Relaxed structures from a DFT study of the reaction Ga (adatom) + Si (top layer) → Ga (top layer) + Si (adatom) (incorporation of an adatom) on clean Si(001)-2×1, strained by −3.0% in its plane

They can include metastable forms and reference structures, such as a clean host or a free molecule. Learned potentials proposed many of the starting structures, and made any amorphous part.

A slab (GaH32Si112, net moment 1 μB), relaxed in r2SCAN+rVV10 with the first 64 atoms held:
145
Lattice="14.9135 0 0 0 14.9135 0 0 0 25" pbc="T T F"
H 1.864 0.753 6
H 5.593 0.753 6
H 9.321 0.753 6
H 13.049 0.753 6
H 1.864 2.975 6
H 5.593 2.975 6
H 9.321 2.975 6
H 13.049 2.975 6
H 1.864 4.482 6
H 5.593 4.482 6
H 9.321 4.482 6
H 13.049 4.482 6
H 1.864 6.704 6
H 5.593 6.704 6
H 9.321 6.704 6
H 13.049 6.704 6
H 1.864 8.21 6
H 5.593 8.21 6
H 9.321 8.21 6
H 13.049 8.21 6
H 1.864 10.432 6
H 5.593 10.432 6
H 9.321 10.432 6
H 13.049 10.432 6
H 1.864 11.938 6
H 5.593 11.938 6
H 9.321 11.938 6
H 13.049 11.938 6
H 1.864 14.16 6
H 5.593 14.16 6
H 9.321 14.16 6
H 13.049 14.16 6
Si 1.864 1.864 6.993
Si 5.593 1.864 6.993
Si 9.321 1.864 6.993
Si 13.049 1.864 6.993
Si 1.864 5.593 6.993
Si 5.593 5.593 6.993
Si 9.321 5.593 6.993
Si 13.049 5.593 6.993
Si 1.864 9.321 6.993
Si 5.593 9.321 6.993
Si 9.321 9.321 6.993
Si 13.049 9.321 6.993
Si 1.864 13.049 6.993
Si 5.593 13.049 6.993
Si 9.321 13.049 6.993
Si 13.049 13.049 6.993
Si 0 1.864 8.38
Si 3.728 1.864 8.38
Si 7.457 1.864 8.38
Si 11.185 1.864 8.38
Si 0 5.593 8.38
Si 3.728 5.593 8.38
Si 7.457 5.593 8.38
Si 11.185 5.593 8.38
Si 0 9.321 8.38
Si 3.728 9.321 8.38
Si 7.457 9.321 8.38
Si 11.185 9.321 8.38
Si 0 13.049 8.38
Si 3.728 13.049 8.38
Si 7.457 13.049 8.38
Si 11.185 13.049 8.38
Si 7.472 11.194 9.748
Si 7.391 0.001 9.771
Si 11.203 0.002 9.763
Si 3.774 3.724 9.771
Si 7.427 3.735 9.783
Si 11.23 3.727 9.774
Si 14.906 3.728 9.772
Si 7.422 7.447 9.758
Si 3.741 7.459 9.77
Si 11.192 7.454 9.765
Si 14.848 7.456 9.767
Si 3.772 11.189 9.756
Si 11.235 11.185 9.769
Si 14.898 11.191 9.76
Si 3.749 14.908 9.775
Si 14.869 14.907 9.781
Si 9.296 0.009 11.06
Si 1.891 3.74 11.098
Si 9.334 3.751 11.094
Si 1.831 7.434 11.074
Si 9.301 7.461 11.091
Si 1.88 11.164 11.075
Si 9.347 11.169 11.096
Si 1.857 14.89 11.101
Si 13.022 0.006 11.236
Si 13.077 3.714 11.229
Si 5.592 7.425 11.205
Si 13.01 7.437 11.229
Si 5.635 11.244 11.165
Si 13.077 11.191 11.222
Si 5.563 0.013 11.259
Si 5.591 3.739 11.254
Si 1.874 1.856 12.444
Si 9.317 1.867 12.436
Si 1.776 9.303 12.438
Si 9.329 13.06 12.426
Si 1.887 5.604 12.478
Si 9.341 5.615 12.479
Si 9.313 9.308 12.481
Si 5.639 9.36 12.494
Si 1.905 13.001 12.473
Si 13.006 9.323 12.621
Si 5.595 1.878 12.693
Si 13.057 1.858 12.676
Si 5.516 5.6 12.695
Si 13.052 5.563 12.652
Si 5.625 13.049 12.676
Si 13.04 13.054 12.653
Si 3.7 9.352 13.737
Si 0.095 1.738 13.984
Si 7.544 1.715 14.003
Si 3.648 2.016 14.004
Si 11.106 1.974 13.978
Si 7.474 5.544 13.955
Si 11.134 5.514 13.986
Si 0.072 5.692 13.962
Si 14.897 9.107 13.964
Si 7.437 9.359 13.972
Si 11.111 9.395 13.977
Si 3.705 12.945 14.029
Si 11.104 12.943 13.976
Si 0.07 13.154 13.963
Si 7.562 13.199 13.991
Si 3.595 5.634 14.077
Si 10.193 0.003 14.728
Si 0.987 3.728 14.733
Si 8.514 3.657 14.713
Si 0.792 11.108 14.682
Si 8.504 11.243 14.695
Si 2.762 0.023 14.757
Ga 8.418 7.454 14.948
Si 10.786 7.458 15.211
Si 2.812 7.588 15.187
Si 3.057 11.057 15.301
Si 10.706 3.734 15.498
Si 3.183 3.778 15.513
Si 0.437 7.42 15.529
Si 10.695 11.176 15.488
Si 0.549 14.891 15.501
Si 7.993 14.91 15.548
Si 4.306 9.173 16.042

A slab (GaH32Si112, net moment 1 μB), relaxed in r2SCAN+rVV10 with the first 64 atoms held:
145
Lattice="14.9135 0 0 0 14.9135 0 0 0 25" pbc="T T F"
H 1.864 0.753 6
H 5.593 0.753 6
H 9.321 0.753 6
H 13.049 0.753 6
H 1.864 2.975 6
H 5.593 2.975 6
H 9.321 2.975 6
H 13.049 2.975 6
H 1.864 4.482 6
H 5.593 4.482 6
H 9.321 4.482 6
H 13.049 4.482 6
H 1.864 6.704 6
H 5.593 6.704 6
H 9.321 6.704 6
H 13.049 6.704 6
H 1.864 8.21 6
H 5.593 8.21 6
H 9.321 8.21 6
H 13.049 8.21 6
H 1.864 10.432 6
H 5.593 10.432 6
H 9.321 10.432 6
H 13.049 10.432 6
H 1.864 11.938 6
H 5.593 11.938 6
H 9.321 11.938 6
H 13.049 11.938 6
H 1.864 14.16 6
H 5.593 14.16 6
H 9.321 14.16 6
H 13.049 14.16 6
Si 1.864 1.864 6.993
Si 5.593 1.864 6.993
Si 9.321 1.864 6.993
Si 13.049 1.864 6.993
Si 1.864 5.593 6.993
Si 5.593 5.593 6.993
Si 9.321 5.593 6.993
Si 13.049 5.593 6.993
Si 1.864 9.321 6.993
Si 5.593 9.321 6.993
Si 9.321 9.321 6.993
Si 13.049 9.321 6.993
Si 1.864 13.049 6.993
Si 5.593 13.049 6.993
Si 9.321 13.049 6.993
Si 13.049 13.049 6.993
Si 0 1.864 8.38
Si 3.728 1.864 8.38
Si 7.457 1.864 8.38
Si 11.185 1.864 8.38
Si 0 5.593 8.38
Si 3.728 5.593 8.38
Si 7.457 5.593 8.38
Si 11.185 5.593 8.38
Si 0 9.321 8.38
Si 3.728 9.321 8.38
Si 7.457 9.321 8.38
Si 11.185 9.321 8.38
Si 0 13.049 8.38
Si 3.728 13.049 8.38
Si 7.457 13.049 8.38
Si 11.185 13.049 8.38
Si 3.724 0.011 9.746
Si 3.77 11.179 9.746
Si 7.404 -0.001 9.765
Si 11.199 0.004 9.767
Si 14.854 0.001 9.763
Si 3.781 3.722 9.761
Si 7.445 3.726 9.776
Si 11.223 3.722 9.785
Si 14.894 3.727 9.753
Si 3.769 7.463 9.78
Si 7.417 7.46 9.784
Si 11.195 7.461 9.783
Si 14.857 7.456 9.766
Si 7.455 11.186 9.772
Si 11.236 11.181 9.78
Si 14.906 11.184 9.755
Si 1.838 -0.001 11.066
Si 1.879 3.731 11.055
Si 9.329 3.728 11.124
Si 1.849 7.462 11.06
Si 9.3 7.484 11.123
Si 1.889 11.186 11.064
Si 9.346 11.153 11.114
Si 9.298 14.896 11.08
Si 5.543 0.04 11.191
Si 5.611 3.721 11.228
Si 13.083 3.724 11.225
Si 13.03 7.45 11.242
Si 5.596 11.171 11.188
Si 13.096 11.17 11.221
Si 13.025 14.91 11.232
Si 5.595 7.488 11.272
Si 1.852 1.87 12.419
Si 1.864 5.594 12.416
Si 1.871 9.323 12.43
Si 1.897 13.05 12.429
Si 9.277 1.824 12.481
Si 9.349 5.611 12.478
Si 9.315 9.324 12.545
Si 9.408 13.041 12.456
Si 5.525 13.067 12.535
Si 5.564 5.58 12.642
Si 13.105 13.035 12.634
Si 5.567 1.864 12.676
Si 13.069 1.864 12.652
Si 13.059 5.571 12.659
Si 13.061 9.321 12.66
Si 5.615 9.377 12.703
Si 7.482 13.096 13.757
Si 0.088 1.734 13.981
Si 3.62 1.996 13.97
Si 11.123 1.963 13.954
Si 3.633 5.476 13.966
Si 11.136 5.502 13.987
Si 7.488 5.58 13.955
Si 0.09 5.699 13.961
Si 0.089 9.194 13.971
Si 11.148 9.391 13.997
Si 3.65 9.462 13.977
Si 11.213 12.833 13.981
Si 3.685 12.94 13.979
Si 0.117 13.148 13.961
Si 7.474 1.738 14.054
Si 7.513 9.536 14.095
Si 0.99 3.721 14.717
Si 8.49 3.683 14.743
Si 2.752 7.472 14.708
Si 1.01 11.166 14.714
Si 10.404 14.838 14.685
Si 2.751 14.911 14.709
Ga 8.386 7.526 14.965
Si 10.762 7.442 15.198
Si 8.431 11.383 15.221
Si 8.146 14.79 15.315
Si 3.194 3.737 15.517
Si 10.695 3.71 15.484
Si 0.547 7.445 15.496
Si 10.801 11.145 15.543
Si 3.218 11.2 15.516
Si 0.547 14.892 15.505
Si 6.892 12.924 16.06
